Relaxed structures: Fm-3m LiCl(100) on P-3m1 Ag2BaS2(0001)

6 cells of LiCl(100) on 5 of Ag2BaS2(0001), with [01-1] along [1-100]; the film is strained by +4.9% and +0.9% in the plane and −1.7% along its normal. The learned potential PET-MAD placed the film on the substrate, for up to three pairs of terminations. DFT then relaxed up to 6 Å on each side of the interface, with the rest of the substrate held and the rest of the film rigid, and the same atoms of each slab alone.

The interface (40 Ag, 20 Ba, 48 Cl, 48 Li and 40 S atoms), relaxed in r2SCAN+rVV10:
196
Lattice="0 7.5389 0 -10.8815 -3.7695 0 0 0 60.48" pbc="T T F"
Ag -8.704 -2.514 6.904
Ag -10.88 1.256 6.904
Ag -6.527 1.256 6.904
Ag -2.175 1.256 6.904
Ag -4.351 5.025 6.904
S -10.88 -1.257 7.377
S -6.527 -1.257 7.377
S -8.704 2.513 7.377
S -4.351 2.513 7.377
S -2.175 6.282 7.377
Ba -10.879 -3.769 9.306
Ba -8.703 0 9.306
Ba -4.35 0 9.306
Ba -6.527 3.77 9.306
Ba -2.174 3.77 9.306
S -8.703 -2.514 11.149
S -10.879 1.255 11.149
S -6.526 1.255 11.149
S -2.174 1.255 11.149
S -4.35 5.025 11.149
Ag -6.529 -1.256 12.033
Ag -8.705 2.513 12.033
Ag -4.353 2.513 12.033
Ag 0 2.513 12.033
Ag -2.176 6.282 12.033
Ag -8.705 -2.513 13.813
Ag -6.529 1.257 13.813
Ag -2.176 1.256 13.813
Ag -4.353 5.026 13.813
Ag 0 5.026 13.813
S -6.529 -1.256 14.681
S -8.705 2.513 14.681
S -4.353 2.513 14.681
S 0 2.513 14.681
S -2.176 6.282 14.681
Ba -8.705 0 16.524
Ba -4.353 0 16.524
Ba 0 0 16.524
Ba -6.529 3.769 16.524
Ba -2.176 3.769 16.524
S -8.705 -2.513 18.368
S -6.529 1.257 18.368
S -2.176 1.256 18.368
S -4.353 5.026 18.368
S 0 5.026 18.368
Ag -6.529 -1.256 19.236
Ag -8.705 2.513 19.236
Ag -4.353 2.513 19.236
Ag 0 2.513 19.236
Ag -2.176 6.282 19.236
Ag -8.705 -2.513 21.016
Ag -6.529 1.257 21.016
Ag -2.176 1.256 21.016
Ag -4.353 5.026 21.016
Ag 0 5.026 21.016
S -6.529 -1.256 21.884
S -8.705 2.513 21.884
S -4.353 2.513 21.884
S 0 2.513 21.884
S -2.176 6.282 21.884
Ba -8.705 0 23.727
Ba -4.353 0 23.727
Ba 0 0 23.727
Ba -6.529 3.769 23.727
Ba -2.176 3.769 23.727
S -8.705 -2.513 25.57
S -6.529 1.257 25.57
S -2.176 1.256 25.57
S -4.353 5.026 25.57
S 0 5.026 25.57
Ag -6.529 -1.256 26.439
Ag -8.705 2.513 26.439
Ag -4.353 2.513 26.439
Ag 0 2.513 26.439
Ag -2.176 6.282 26.439
Ag -8.705 -2.513 28.219
Ag -6.529 1.257 28.219
Ag -2.176 1.256 28.219
Ag -4.353 5.026 28.219
Ag 0 5.026 28.219
S -6.529 -1.256 29.085
S -8.701 2.513 29.087
S -4.352 2.51 29.091
S -0.003 2.512 29.088
S -2.175 6.283 29.085
Ba -8.713 -0.002 30.94
Ba -4.353 -0.009 30.942
Ba -10.874 3.766 30.94
Ba -6.523 3.775 30.945
Ba -2.18 3.776 30.946
S -6.546 1.259 32.813
S -2.162 1.261 32.809
S -8.678 -2.524 32.862
S -4.35 5.013 32.936
S -0.026 5.014 32.876
Ag -10.875 -1.279 33.412
Ag -6.537 -1.245 33.397
Ag -8.709 2.495 33.41
Ag -4.354 2.483 33.409
Ag -2.169 6.298 33.395
Li -4.309 4.835 35.862
Li -8.037 -2.721 36.005
Cl -9.779 -0.841 36.017
Cl -9.71 2.931 36.022
Cl -6.091 2.974 36.014
Cl -2.508 2.978 36.017
Li -0.576 4.817 35.979
Cl -6.116 -0.789 36.063
Cl -2.488 -0.786 36.069
Li -7.796 1.091 36.139
Li -4.291 1.06 36.208
Li -0.797 1.091 36.156
Cl -7.935 -2.7 38.522
Li -9.758 -0.821 38.537
Cl -7.928 1.063 38.544
Li -9.73 2.942 38.542
Li -6.095 3.006 38.519
Li -2.505 3.012 38.518
Cl -0.666 4.84 38.522
Cl -4.303 4.854 38.529
Li -6.121 -0.858 38.568
Cl -4.301 1.077 38.57
Cl -0.676 1.064 38.55
Li -2.485 6.675 38.57
Li -7.929 -2.701 41.037
Cl -9.742 -0.816 41.037
Cl -6.115 -0.816 41.037
Cl -2.488 -0.816 41.037
Li -7.929 1.069 41.037
Li -4.302 1.069 41.037
Li -0.674 1.069 41.037
Cl -9.742 2.953 41.037
Cl -6.115 2.953 41.037
Cl -2.488 2.953 41.037
Li -4.302 4.838 41.037
Li -0.674 4.838 41.037
Cl -7.929 -2.701 43.535
Li -9.742 -0.816 43.535
Li -6.115 -0.816 43.535
Li -2.488 -0.816 43.535
Cl -7.929 1.069 43.535
Cl -4.302 1.069 43.535
Cl -0.674 1.069 43.535
Li -9.742 2.953 43.535
Li -6.115 2.953 43.535
Li -2.488 2.953 43.535
Cl -4.302 4.838 43.535
Cl -0.674 4.838 43.535
Li -7.929 -2.701 46.033
Cl -9.742 -0.816 46.033
Cl -6.115 -0.816 46.033
Cl -2.488 -0.816 46.033
Li -7.929 1.069 46.033
Li -4.302 1.069 46.033
Li -0.674 1.069 46.033
Cl -9.742 2.953 46.033
Cl -6.115 2.953 46.033
Cl -2.488 2.953 46.033
Li -4.302 4.838 46.033
Li -0.674 4.838 46.033
Cl -7.929 -2.701 48.531
Li -9.742 -0.816 48.531
Li -6.115 -0.816 48.531
Li -2.488 -0.816 48.531
Cl -7.929 1.069 48.531
Cl -4.302 1.069 48.531
Cl -0.674 1.069 48.531
Li -9.742 2.953 48.531
Li -6.115 2.953 48.531
Li -2.488 2.953 48.531
Cl -4.302 4.838 48.531
Cl -0.674 4.838 48.531
Cl -9.743 -0.82 51.001
Cl -6.116 -0.82 51.001
Cl -2.489 -0.82 51.001
Cl -9.743 2.95 51.001
Cl -6.116 2.95 51.001
Cl -2.489 2.95 51.001
Li -7.917 -2.692 51.064
Li -7.917 1.077 51.064
Li -4.289 1.077 51.064
Li -0.662 1.077 51.064
Li -4.289 4.846 51.064
Li -0.662 4.846 51.064
Li -9.739 -0.812 53.393
Li -6.112 -0.812 53.393
Li -2.485 -0.812 53.393
Li -9.739 2.958 53.393
Li -6.112 2.958 53.393
Li -2.485 2.958 53.393
Cl -7.927 -2.704 53.568
Cl -7.927 1.065 53.568
Cl -4.299 1.065 53.568
Cl -0.672 1.065 53.568
Cl -4.299 4.835 53.568
Cl -0.672 4.835 53.568

The strained slab of Fm-3m LiCl(100) alone (48 Cl and 48 Li atoms), relaxed in r2SCAN+rVV10:
96
Lattice="0 7.5389 0 -10.8815 -3.7695 0 0 0 30.72" pbc="T T F"
Cl -9.741 -0.82 6.577
Cl -6.114 -0.82 6.577
Cl -2.487 -0.82 6.577
Cl -9.741 2.95 6.577
Cl -6.114 2.95 6.577
Cl -2.487 2.95 6.577
Li -7.929 -2.7 6.751
Li -7.929 1.069 6.751
Li -4.302 1.069 6.751
Li -0.674 1.069 6.751
Li -4.302 4.839 6.751
Li -0.674 4.839 6.751
Cl -7.927 -2.703 9.143
Li -9.742 -0.816 9.081
Li -6.115 -0.816 9.081
Li -2.488 -0.816 9.081
Cl -7.927 1.067 9.143
Cl -4.3 1.067 9.143
Cl -0.673 1.067 9.143
Li -9.742 2.954 9.081
Li -6.115 2.954 9.081
Li -2.488 2.954 9.081
Cl -4.3 4.836 9.143
Cl -0.673 4.836 9.143
Li -7.928 -2.7 11.612
Cl -9.742 -0.816 11.612
Cl -6.114 -0.816 11.612
Cl -2.487 -0.816 11.612
Li -7.928 1.069 11.612
Li -4.301 1.069 11.612
Li -0.674 1.069 11.612
Cl -9.742 2.954 11.612
Cl -6.114 2.954 11.612
Cl -2.487 2.954 11.612
Li -4.301 4.838 11.612
Li -0.674 4.838 11.612
Cl -7.928 -2.7 14.111
Li -9.742 -0.816 14.111
Li -6.114 -0.816 14.111
Li -2.487 -0.816 14.111
Cl -7.928 1.069 14.111
Cl -4.301 1.069 14.111
Cl -0.674 1.069 14.111
Li -9.742 2.954 14.111
Li -6.114 2.954 14.111
Li -2.487 2.954 14.111
Cl -4.301 4.838 14.111
Cl -0.674 4.838 14.111
Li -7.928 -2.7 16.609
Cl -9.742 -0.816 16.609
Cl -6.114 -0.816 16.609
Cl -2.487 -0.816 16.609
Li -7.928 1.069 16.609
Li -4.301 1.069 16.609
Li -0.674 1.069 16.609
Cl -9.742 2.954 16.609
Cl -6.114 2.954 16.609
Cl -2.487 2.954 16.609
Li -4.301 4.838 16.609
Li -0.674 4.838 16.609
Cl -7.928 -2.7 19.107
Li -9.742 -0.816 19.107
Li -6.114 -0.816 19.107
Li -2.487 -0.816 19.107
Cl -7.928 1.069 19.107
Cl -4.301 1.069 19.107
Cl -0.674 1.069 19.107
Li -9.742 2.954 19.107
Li -6.114 2.954 19.107
Li -2.487 2.954 19.107
Cl -4.301 4.838 19.107
Cl -0.674 4.838 19.107
Li -7.916 -2.692 21.64
Cl -9.742 -0.819 21.577
Cl -6.115 -0.819 21.577
Cl -2.488 -0.819 21.577
Li -7.916 1.077 21.64
Li -4.289 1.077 21.64
Li -0.661 1.077 21.64
Cl -9.742 2.95 21.577
Cl -6.115 2.95 21.577
Cl -2.488 2.95 21.577
Li -4.289 4.847 21.64
Li -0.661 4.847 21.64
Li -9.739 -0.811 23.969
Li -6.112 -0.811 23.969
Li -2.484 -0.811 23.969
Li -9.739 2.958 23.969
Li -6.112 2.958 23.969
Li -2.484 2.958 23.969
Cl -7.926 -2.704 24.144
Cl -7.926 1.065 24.144
Cl -4.299 1.065 24.144
Cl -0.671 1.065 24.144
Cl -4.299 4.835 24.144
Cl -0.671 4.835 24.144
